Relaxed structures from a DFT study of interstitial Li in MgZn3Se4 (P-43m)

They can include metastable forms and reference structures, such as a clean host or a free molecule. Learned potentials proposed many of the starting structures, and made any amorphous part.

A periodic cell (MgZn3Se4), relaxed in r2SCAN:
{"group": "P-43m", "cell": {"a": 5.738}, "sites": [["Mg", "1a", 0, 0, 0], ["Se", "4e", 0.2562, 0.2562, 0.2562], ["Zn", "3c", 0, 0.5, 0.5]]}

A periodic cell (1 Li, 6 Mg, 24 Se and 18 Zn atoms, charge +1), relaxed in r2SCAN:
49
Lattice="-5.7376 -5.7376 5.7376 -5.7376 5.7376 5.7376 -5.7376 0 -11.4751" pbc="T T T"
Se -7.234 1.456 -7.202
Zn -8.612 -2.868 -5.83
Mg -5.71 0.03 -5.768
Zn -8.624 2.874 -5.748
Se -10.025 -4.286 -4.284
Se -7.192 -1.459 -4.283
Se -10.02 1.479 -4.281
Zn -11.575 -2.87 -2.875
Li -8.599 -2.88 -2.867
Zn -2.855 -0.004 -2.861
Zn -8.608 0.085 -2.87
Zn -11.485 2.873 -2.882
Se -7.191 -4.288 -1.452
Se -10.023 -1.461 -1.457
Se -4.254 -1.46 -1.454
Se -12.94 1.456 -1.492
Se -7.198 1.479 -1.458
Se -10.014 4.245 -1.46
Mg -11.503 0.028 0.028
Mg -5.732 0.003 0.006
Zn -8.593 2.872 0.012
Zn -8.604 -2.868 0.091
Se -10.013 -4.281 1.491
Se -12.936 -1.493 1.459
Se -7.195 -1.46 1.482
Se -1.475 -1.469 1.472
Se -9.986 1.456 1.465
Se -4.273 1.475 1.468
Se -7.21 4.267 1.477
Zn -2.883 -0.002 2.848
Zn -11.469 -2.866 2.885
Zn -5.741 -2.881 2.869
Zn -14.346 -0.089 2.867
Zn -8.595 -0.001 2.885
Zn -11.384 2.868 2.877
Zn -5.74 2.864 2.869
Se -7.212 -4.26 4.267
Se -10.002 -1.468 4.263
Se -4.283 -1.459 4.253
Se -7.207 1.474 4.268
Zn -8.621 -2.877 5.733
Mg -5.746 0.003 5.73
Zn -8.597 2.861 5.74
Mg -5.774 5.704 5.699
Mg -11.438 -0.035 5.775
Se -7.226 -1.461 7.189
Se -10.004 1.48 7.207
Zn -8.623 -0.003 8.594
Se -10.005 -1.47 9.997

A periodic cell (1 Li, 6 Mg, 24 Se and 18 Zn atoms, charge -1), relaxed in r2SCAN:
49
Lattice="-5.7376 -5.7376 5.7376 -5.7376 5.7376 5.7376 -5.7376 0 -11.4751" pbc="T T T"
Se -7.197 -1.441 -9.97
Se -7.244 1.402 -7.204
Zn -8.58 -2.871 -5.815
Zn -8.611 2.856 -5.79
Mg -11.479 0.027 -5.728
Mg -5.737 -0.01 -5.743
Se -10.027 -4.3 -4.283
Se -7.206 -1.444 -4.253
Se -10.039 1.547 -4.296
Se -4.276 1.404 -4.239
Zn -11.599 -2.862 -2.885
Li -8.599 -2.896 -2.867
Zn -8.613 0.138 -2.866
Zn -5.728 2.847 -2.898
Zn -2.871 -0.028 -2.835
Zn -11.495 2.865 -2.843
Se -7.193 -4.302 -1.45
Se -10.012 -1.468 -1.474
Se -12.945 1.418 -1.506
Se -4.233 -1.467 -1.394
Se -7.182 1.539 -1.432
Se -10.019 4.229 -1.44
Mg -11.471 0.008 -0.003
Mg -5.735 0.028 0.005
Zn -8.606 2.867 0.037
Zn -8.611 -2.862 0.106
Se -12.915 -1.53 1.412
Se -7.163 -1.442 1.501
Se -9.963 1.415 1.468
Se -4.269 1.5 1.46
Se -7.206 4.28 1.485
Zn -14.329 -0.123 2.848
Zn -5.733 -2.861 2.876
Zn -8.561 0.008 2.89
Zn -2.915 -0.003 2.856
Zn -11.37 2.864 2.87
Zn -5.742 2.879 2.87
Se -10.035 -1.45 4.223
Se -7.209 -4.277 4.255
Se -4.298 -1.453 4.269
Se -7.205 1.506 4.294
Zn -8.64 -2.859 5.664
Mg -5.759 5.719 5.712
Mg -11.456 -0.023 5.757
Zn -8.586 2.881 5.799
Se -7.264 -1.465 7.119
Se -10.02 1.472 7.211
Zn -8.613 -0.014 8.56
Se -10.014 -1.458 9.987

A periodic cell (1 Li, 6 Mg, 24 Se and 18 Zn atoms, atomic moments summing to 0.6 μB), relaxed in r2SCAN:
49
Lattice="-5.7376 -5.7376 5.7376 -5.7376 5.7376 5.7376 -5.7376 0 -11.4751" pbc="T T T"
Se -7.207 -1.46 -9.991
Se -7.242 1.432 -7.204
Zn -8.602 -2.869 -5.828
Mg -5.719 0.016 -5.76
Zn -8.617 2.865 -5.759
Se -10.026 -4.286 -4.287
Se -7.196 -1.454 -4.276
Se -10.028 1.506 -4.286
Se -4.274 1.435 -4.24
Zn -11.581 -2.871 -2.875
Li -8.603 -2.88 -2.868
Zn -2.855 -0.009 -2.853
Zn -8.609 0.101 -2.867
Zn -11.488 2.866 -2.865
Zn -5.729 2.862 -2.869
Se -7.188 -4.286 -1.452
Se -10.022 -1.464 -1.46
Se -12.945 1.436 -1.5
Se -4.238 -1.457 -1.431
Se -7.191 1.504 -1.448
Se -10.02 4.233 -1.449
Mg -11.495 0.022 0.019
Mg -5.737 0.01 0.001
Zn -8.601 2.865 0.022
Zn -8.609 -2.871 0.092
Se -12.928 -1.509 1.443
Se -7.185 -1.456 1.488
Se -9.975 1.435 1.47
Se -4.275 1.483 1.464
Se -7.206 4.272 1.48
Zn -2.894 -0.002 2.849
Zn -5.738 -2.871 2.869
Zn -14.343 -0.099 2.864
Zn -8.583 -0.001 2.886
Zn -11.376 2.872 2.872
Zn -5.74 2.87 2.87
Se -7.209 -4.262 4.264
Se -10.012 -1.463 4.252
Se -4.291 -1.454 4.251
Se -7.204 1.485 4.278
Zn -8.627 -2.87 5.715
Mg -5.741 0.01 5.738
Mg -5.767 5.712 5.707
Mg -11.449 -0.027 5.765
Zn -8.592 2.87 5.757
Se -7.24 -1.461 7.165
Se -10.01 1.479 7.205
Zn -8.621 -0.008 8.582
Se -10.009 -1.466 9.994

A periodic cell (1 Li, 6 Mg, 24 Se and 18 Zn atoms, charge -1), relaxed in r2SCAN:
49
Lattice="-5.7376 -5.7376 5.7376 -5.7376 5.7376 5.7376 -5.7376 0 -11.4751" pbc="T T T"
Se -7.189 1.449 -7.169
Mg -11.236 -0.122 -5.894
Mg -5.769 -0.091 -5.71
Zn -8.595 2.854 -5.681
Mg -11.436 5.693 -5.724
Zn -9.529 -2.045 -5.419
Se -12.869 -1.356 -4.294
Se -9.963 1.45 -4.224
Se -4.32 1.378 -4.238
Se -12.85 4.209 -4.238
Se -10.023 -4.433 -4.135
Se -7.101 -1.479 -4.092
Zn -11.529 -2.894 -2.928
Zn -14.277 0.001 -2.801
Zn -8.518 0.036 -2.782
Zn -2.873 0.001 -2.781
Zn -11.476 2.747 -2.783
Zn -5.742 2.784 -2.788
Zn -5.6 -2.766 -2.671
Se -10.028 -1.517 -1.553
Se -15.696 -1.486 -1.434
Se -4.211 -1.402 -1.255
Se -7.093 1.376 -1.275
Se -12.99 1.485 -1.341
Se -10.003 4.133 -1.349
Zn -8.767 -3.01 -0.107
Mg -11.415 -0.066 -0.076
Zn -8.545 2.79 0.096
Mg -5.616 -0.091 0.501
Li -13.325 1.85 1.234
Se -7.47 -1.618 1.336
Se -4.101 1.757 1.358
Se -12.889 -1.495 1.501
Se -10.061 1.468 1.521
Se -7.212 4.275 1.542
Zn -5.834 -2.981 2.686
Zn -2.737 0.121 2.701
Zn -8.582 -0.003 2.84
Zn -5.682 2.859 2.89
Zn -14.406 -0.202 2.97
Se -4.802 -0.913 3.231
Se -10.021 -1.428 4.215
Se -12.948 1.403 4.242
Se -7.149 -4.263 4.289
Se -7.18 1.462 4.284
Zn -8.486 -2.663 5.634
Mg -11.482 -0.047 5.754
Zn -8.532 2.824 5.781
Se -9.97 1.387 7.188

A periodic cell (MgZn3Se4), relaxed in HSE06:
{"group": "Cm", "cell": {"a": 8.114, "b": 8.114, "c": 5.738, "beta": 90.0}, "sites": [["Mg", "2a", 0.0001, 0, 0.0001], ["Se", "2a", 0.2449, 0.5, 0.7448], ["Se", "2a", 0.2553, 0, 0.7447], ["Se", "4b", 0, 0.2553, 0.2554], ["Zn", "2a", 0.5, 0, 0.9999], ["Zn", "4b", 0.25, 0.25, 0.5]]}

A periodic cell (1 Li, 6 Mg, 24 Se and 18 Zn atoms, charge +1), relaxed in HSE06:
49
Lattice="-5.7376 -5.7376 5.7376 -5.7376 5.7376 5.7376 -5.7376 0 -11.4751" pbc="T T T"
Se -7.207 -1.464 -10.004
Se -7.228 1.451 -7.199
Zn -8.611 -2.87 -5.837
Mg -5.719 0.022 -5.759
Zn -8.623 2.872 -5.75
Se -10.014 -4.278 -4.275
Se -7.201 -1.467 -4.274
Se -10.022 1.479 -4.283
Zn -11.579 -2.871 -2.875
Li -8.602 -2.878 -2.868
Zn -2.853 -0.004 -2.859
Zn -8.608 0.093 -2.871
Zn -11.485 2.871 -2.882
Se -7.201 -4.279 -1.463
Se -10.015 -1.467 -1.465
Se -4.254 -1.458 -1.452
Se -12.935 1.452 -1.487
Se -7.195 1.478 -1.456
Se -10.021 4.248 -1.454
Mg -11.497 0.02 0.021
Mg -5.732 0.003 0.007
Zn -8.593 2.872 0.01
Zn -8.606 -2.87 0.097
Se -10.018 -4.285 1.488
Se -12.934 -1.49 1.454
Se -7.196 -1.458 1.481
Se -9.988 1.452 1.459
Se -4.273 1.475 1.467
Se -7.208 4.271 1.472
Zn -2.883 -0.002 2.848
Zn -11.469 -2.866 2.881
Zn -5.739 -2.88 2.868
Zn -14.346 -0.099 2.868
Zn -8.595 -0.001 2.887
Zn -11.376 2.867 2.874
Zn -5.738 2.865 2.869
Se -7.206 -4.263 4.271
Se -10.009 -1.465 4.265
Se -4.284 -1.457 4.256
Se -7.204 1.475 4.27
Zn -8.619 -2.876 5.73
Mg -5.747 0.003 5.73
Zn -8.596 2.862 5.743
Mg -5.767 5.711 5.708
Mg -11.448 -0.027 5.768
Se -7.224 -1.459 7.189
Se -10.009 1.475 7.204
Zn -8.624 -0.003 8.595
Se -10.008 -1.465 10.003

A periodic cell (1 Li, 6 Mg, 24 Se and 18 Zn atoms, net moment 1 μB), relaxed in HSE06:
49
Lattice="-5.7376 -5.7376 5.7376 -5.7376 5.7376 5.7376 -5.7376 0 -11.4751" pbc="T T T"
Se -7.203 -1.455 -9.998
Se -7.238 1.429 -7.2
Zn -8.598 -2.871 -5.837
Mg -5.729 0.009 -5.752
Zn -8.616 2.865 -5.761
Se -10.02 -4.276 -4.283
Se -7.207 -1.461 -4.267
Se -10.037 1.51 -4.292
Se -4.279 1.427 -4.244
Zn -11.586 -2.871 -2.874
Li -8.605 -2.881 -2.869
Zn -2.856 -0.012 -2.851
Zn -8.609 0.117 -2.869
Zn -11.491 2.868 -2.864
Se -7.195 -4.276 -1.456
Se -10.012 -1.468 -1.469
Se -12.938 1.427 -1.499
Se -4.241 -1.456 -1.425
Se -7.184 1.508 -1.442
Se -10.024 4.238 -1.445
Mg -11.486 0.014 0.013
Mg -5.734 0.013 0.004
Zn -8.602 2.868 0.023
Zn -8.614 -2.872 0.099
Se -12.925 -1.503 1.44
Se -7.18 -1.454 1.485
Se -9.976 1.429 1.465
Se -4.273 1.482 1.463
Se -7.2 4.276 1.478
Zn -11.464 -2.874 2.864
Zn -5.737 -2.875 2.868
Zn -14.343 -0.104 2.864
Zn -8.583 -0.005 2.887
Zn -2.894 -0.005 2.851
Zn -11.369 2.87 2.869
Zn -5.738 2.87 2.87
Se -7.203 -4.267 4.267
Se -10.017 -1.459 4.26
Se -4.298 -1.453 4.255
Se -7.204 1.483 4.277
Zn -8.626 -2.872 5.711
Mg -5.745 0.012 5.736
Mg -5.761 5.719 5.714
Mg -11.456 -0.019 5.76
Zn -8.59 2.868 5.76
Se -7.238 -1.46 7.16
Se -10.013 1.473 7.203
Zn -8.621 -0.012 8.582
Se -10.015 -1.461 9.999

A periodic cell (1 Li, 6 Mg, 24 Se and 18 Zn atoms, charge -1), relaxed in HSE06:
49
Lattice="-5.7376 -5.7376 5.7376 -5.7376 5.7376 5.7376 -5.7376 0 -11.4751" pbc="T T T"
Se -7.197 -1.441 -9.98
Se -7.241 1.4 -7.2
Zn -8.574 -2.874 -5.824
Zn -8.609 2.856 -5.785
Mg -5.747 -0.014 -5.735
Se -10.026 -4.285 -4.283
Se -10.055 1.551 -4.304
Se -7.219 -1.447 -4.245
Se -4.28 1.397 -4.239
Zn -11.603 -2.859 -2.88
Li -8.601 -2.894 -2.869
Zn -8.613 0.158 -2.867
Zn -5.728 2.848 -2.902
Zn -2.872 -0.033 -2.837
Zn -11.496 2.868 -2.84
Se -7.194 -4.284 -1.452
Se -9.999 -1.468 -1.483
Se -12.938 1.405 -1.508
Se -4.235 -1.465 -1.386
Se -7.171 1.545 -1.421
Se -10.023 4.239 -1.438
Mg -11.463 0.003 -0.009
Mg -5.732 0.03 0.007
Zn -8.61 2.87 0.037
Zn -8.618 -2.862 0.112
Se -12.911 -1.518 1.41
Se -7.15 -1.444 1.499
Se -9.963 1.407 1.463
Se -4.269 1.496 1.464
Se -7.199 4.282 1.482
Zn -14.329 -0.119 2.849
Zn -5.731 -2.872 2.876
Zn -8.565 -0.003 2.887
Zn -2.913 -0.008 2.862
Zn -11.365 2.867 2.861
Zn -5.741 2.878 2.871
Se -10.037 -1.452 4.236
Se -7.208 -4.279 4.26
Se -4.31 -1.455 4.27
Se -7.206 1.498 4.286
Zn -8.64 -2.865 5.669
Mg -5.745 0.028 5.743
Mg -5.756 5.724 5.718
Mg -11.464 -0.016 5.753
Zn -8.584 2.875 5.795
Se -7.261 -1.462 7.11
Se -10.018 1.465 7.206
Zn -8.61 -0.023 8.562
Se -10.018 -1.456 9.993

A periodic cell (1 Li, 6 Mg, 24 Se and 18 Zn atoms, charge -1), relaxed in HSE06:
49
Lattice="-5.7376 -5.7376 5.7376 -5.7376 5.7376 5.7376 -5.7376 0 -11.4751" pbc="T T T"
Se -7.192 1.453 -7.169
Mg -11.246 -0.108 -5.889
Mg -5.772 -0.09 -5.708
Zn -8.594 2.854 -5.679
Mg -11.426 5.696 -5.729
Zn -9.523 -2.04 -5.437
Se -12.872 -1.355 -4.295
Se -9.962 1.449 -4.22
Se -4.321 1.385 -4.239
Se -12.847 4.212 -4.246
Se -10.011 -4.438 -4.13
Se -7.093 -1.49 -4.086
Zn -11.528 -2.897 -2.936
Zn -14.272 0.007 -2.8
Zn -8.519 0.028 -2.786
Zn -2.873 0.008 -2.784
Zn -11.482 2.748 -2.784
Zn -5.748 2.782 -2.787
Zn -5.595 -2.774 -2.657
Se -10.024 -1.528 -1.559
Se -15.687 -1.486 -1.441
Se -4.201 -1.397 -1.252
Se -7.097 1.369 -1.278
Se -12.996 1.495 -1.33
Se -10.01 4.126 -1.345
Zn -8.757 -3.002 -0.099
Mg -11.415 -0.066 -0.082
Zn -8.548 2.785 0.097
Mg -5.616 -0.091 0.492
Li -13.327 1.853 1.223
Se -7.456 -1.608 1.356
Se -4.105 1.742 1.372
Se -12.885 -1.491 1.498
Se -10.072 1.469 1.52
Se -7.216 4.272 1.544
Zn -5.827 -2.986 2.683
Zn -2.738 0.113 2.705
Zn -8.586 0.005 2.839
Zn -5.683 2.859 2.892
Zn -14.402 -0.212 2.977
Se -4.825 -0.897 3.234
Se -10.022 -1.425 4.207
Se -12.954 1.404 4.239
Se -7.152 -4.257 4.294
Se -7.176 1.457 4.275
Zn -8.496 -2.665 5.639
Mg -11.487 -0.051 5.751
Zn -8.526 2.82 5.779
Se -9.965 1.379 7.18

A periodic cell (MgZn3Se4), relaxed in DD-RSH-CAM:
{"group": "R3m", "cell": {"a": 8.114, "c": 9.938}, "sites": [["Mg", "3a", 0, 0, 0.0001], ["Se", "3a", 0, 0, 0.7457], ["Se", "9b", 0.1697, 0.3393, 0.0848], ["Zn", "9b", 0.1667, 0.3334, 0.3333]]}

A periodic cell (1 Li, 6 Mg, 24 Se and 18 Zn atoms, charge +1), relaxed in DD-RSH-CAM:
49
Lattice="-5.7376 -5.7376 5.7376 -5.7376 5.7376 5.7376 -5.7376 0 -11.4751" pbc="T T T"
Se -7.196 -1.453 -10.013
Se -7.22 1.439 -7.187
Zn -8.611 -2.871 -5.842
Mg -5.727 0.014 -5.751
Zn -8.623 2.872 -5.751
Se -10.013 -4.278 -4.274
Se -7.202 -1.469 -4.273
Se -4.292 1.44 -4.258
Se -10.032 1.472 -4.293
Zn -11.584 -2.872 -2.875
Li -8.602 -2.879 -2.868
Zn -2.852 -0.003 -2.858
Zn -8.608 0.097 -2.871
Zn -11.486 2.872 -2.881
Se -7.202 -4.279 -1.464
Se -10.014 -1.469 -1.467
Se -12.924 1.439 -1.479
Se -4.261 -1.449 -1.442
Se -7.185 1.471 -1.446
Se -10.033 4.256 -1.442
Mg -11.489 0.012 0.013
Mg -5.731 0.004 0.008
Zn -8.593 2.872 0.011
Zn -8.607 -2.871 0.102
Se -12.922 -1.482 1.442
Se -9.997 1.44 1.447
Se -7.186 -1.448 1.473
Se -4.281 1.468 1.458
Se -7.198 4.282 1.462
Zn -2.884 -0.002 2.848
Zn -11.469 -2.866 2.881
Zn -5.739 -2.879 2.868
Zn -14.346 -0.105 2.868
Zn -8.595 -0.001 2.888
Zn -11.37 2.866 2.874
Zn -5.738 2.868 2.869
Se -7.195 -4.271 4.282
Se -10.02 -1.454 4.274
Se -4.294 -1.448 4.264
Se -7.196 1.468 4.278
Zn -8.62 -2.875 5.729
Mg -5.748 0.004 5.729
Zn -8.595 2.863 5.744
Mg -5.76 5.719 5.715
Mg -11.455 -0.02 5.76
Se -7.217 -1.449 7.179
Se -10.02 1.466 7.193
Zn -8.625 -0.003 8.594
Se -10.018 -1.454 10.013

A periodic cell (1 Li, 6 Mg, 24 Se and 18 Zn atoms, net moment 1 μB), relaxed in DD-RSH-CAM:
49
Lattice="-5.7376 -5.7376 5.7376 -5.7376 5.7376 5.7376 -5.7376 0 -11.4751" pbc="T T T"
Se -7.19 -1.446 -10.01
Se -7.226 1.415 -7.189
Zn -8.592 -2.874 -5.84
Zn -8.612 2.864 -5.76
Mg -5.738 0 -5.743
Se -10.026 -4.272 -4.286
Se -7.21 -1.457 -4.262
Se -4.291 1.413 -4.255
Se -10.053 1.505 -4.305
Zn -11.59 -2.871 -2.87
Li -8.604 -2.881 -2.869
Zn -2.858 -0.016 -2.852
Zn -8.608 0.133 -2.87
Zn -11.493 2.869 -2.86
Se -10.007 -1.464 -1.474
Se -12.926 1.411 -1.489
Se -7.192 -4.271 -1.45
Se -4.255 -1.451 -1.416
Se -7.171 1.503 -1.426
Se -10.033 4.253 -1.437
Mg -11.479 0.006 0.005
Mg -5.73 0.015 0.007
Zn -8.606 2.869 0.024
Zn -8.618 -2.872 0.104
Se -12.916 -1.49 1.43
Se -7.167 -1.447 1.472
Se -9.986 1.413 1.452
Se -4.278 1.475 1.458
Se -7.19 4.285 1.465
Zn -11.465 -2.876 2.861
Zn -5.737 -2.876 2.868
Zn -14.342 -0.099 2.863
Zn -8.584 -0.01 2.886
Zn -2.893 -0.009 2.853
Zn -11.366 2.867 2.862
Zn -5.738 2.872 2.87
Se -7.196 -4.276 4.275
Se -10.032 -1.45 4.27
Se -4.309 -1.448 4.269
Se -7.198 1.475 4.281
Zn -8.626 -2.871 5.709
Mg -5.749 0.014 5.733
Mg -5.757 5.727 5.717
Mg -11.461 -0.012 5.758
Zn -8.591 2.868 5.761
Se -7.226 -1.453 7.149
Se -10.02 1.463 7.196
Zn -8.62 -0.017 8.583
Se -10.024 -1.453 10.013

A periodic cell (1 Li, 6 Mg, 24 Se and 18 Zn atoms, charge -1), relaxed in DD-RSH-CAM:
49
Lattice="-5.7376 -5.7376 5.7376 -5.7376 5.7376 5.7376 -5.7376 0 -11.4751" pbc="T T T"
Se -7.182 -1.434 -9.995
Se -7.226 1.384 -7.189
Zn -8.564 -2.879 -5.826
Zn -8.6 2.852 -5.782
Mg -5.756 -0.023 -5.726
Se -10.04 -4.273 -4.288
Se -4.291 1.38 -4.254
Se -10.074 1.547 -4.319
Se -7.225 -1.44 -4.239
Zn -11.61 -2.857 -2.872
Li -8.601 -2.894 -2.869
Zn -8.61 0.181 -2.87
Zn -5.731 2.843 -2.909
Zn -2.876 -0.042 -2.84
Zn -11.498 2.87 -2.834
Se -9.992 -1.459 -1.491
Se -12.925 1.386 -1.497
Se -7.188 -4.273 -1.438
Se -4.256 -1.464 -1.378
Se -7.158 1.54 -1.401
Se -10.028 4.26 -1.433
Mg -11.457 -0.006 -0.016
Mg -5.724 0.034 0.012
Mg -0.018 -0.004 -0.02
Zn -8.619 2.872 0.038
Zn -8.624 -2.861 0.119
Se -12.903 -1.502 1.403
Se -9.973 1.388 1.449
Se -7.133 -1.438 1.482
Se -4.271 1.49 1.462
Se -7.189 4.289 1.467
Zn -14.326 -0.104 2.846
Zn -5.73 -2.874 2.877
Zn -8.568 -0.014 2.885
Zn -2.911 -0.019 2.864
Zn -11.363 2.862 2.851
Zn -5.741 2.884 2.871
Se -10.055 -1.446 4.248
Se -7.204 -4.288 4.263
Se -4.323 -1.453 4.291
Se -7.203 1.49 4.287
Zn -8.64 -2.864 5.667
Mg -5.752 0.032 5.737
Mg -11.465 -0.008 5.755
Zn -8.585 2.876 5.795
Se -7.244 -1.456 7.096
Se -10.021 1.454 7.202
Zn -8.607 -0.034 8.565
Se -10.025 -1.449 10.011

A periodic cell (1 Li, 6 Mg, 24 Se and 18 Zn atoms, charge -1), relaxed in DD-RSH-CAM:
49
Lattice="-5.7376 -5.7376 5.7376 -5.7376 5.7376 5.7376 -5.7376 0 -11.4751" pbc="T T T"
Se -7.179 1.448 -7.157
Mg -11.248 -0.104 -5.891
Mg -5.777 -0.095 -5.703
Zn -8.593 2.857 -5.677
Mg -11.418 5.695 -5.726
Zn -9.513 -2.048 -5.457
Se -12.868 -1.338 -4.301
Se -12.837 4.223 -4.252
Se -9.973 1.446 -4.227
Se -4.332 1.376 -4.248
Se -10.002 -4.443 -4.142
Se -7.088 -1.5 -4.098
Zn -11.527 -2.897 -2.946
Zn -14.276 0.013 -2.795
Zn -8.517 0.025 -2.793
Zn -2.873 0.011 -2.782
Zn -11.488 2.749 -2.78
Zn -5.752 2.779 -2.785
Zn -5.587 -2.772 -2.65
Se -10.035 -1.517 -1.558
Se -15.695 -1.479 -1.433
Se -7.087 1.352 -1.265
Se -13.001 1.499 -1.31
Se -10.024 4.127 -1.327
Se -4.206 -1.38 -1.233
Zn -8.761 -3.009 -0.11
Mg -11.418 -0.061 -0.085
Zn -8.546 2.78 0.1
Mg -5.617 -0.09 0.502
Li -13.322 1.847 1.225
Se -7.456 -1.606 1.343
Se -4.108 1.742 1.36
Se -12.871 -1.479 1.489
Se -10.087 1.461 1.513
Se -7.208 4.282 1.537
Zn -5.832 -2.988 2.683
Zn -2.735 0.12 2.705
Zn -8.584 0.007 2.838
Zn -5.682 2.858 2.892
Zn -14.404 -0.224 2.981
Se -4.825 -0.896 3.239
Se -10.034 -1.414 4.209
Se -12.945 1.394 4.232
Se -7.139 -4.269 4.309
Se -7.173 1.455 4.285
Zn -8.491 -2.657 5.632
Mg -11.49 -0.05 5.746
Zn -8.529 2.822 5.787
Se -9.977 1.368 7.172
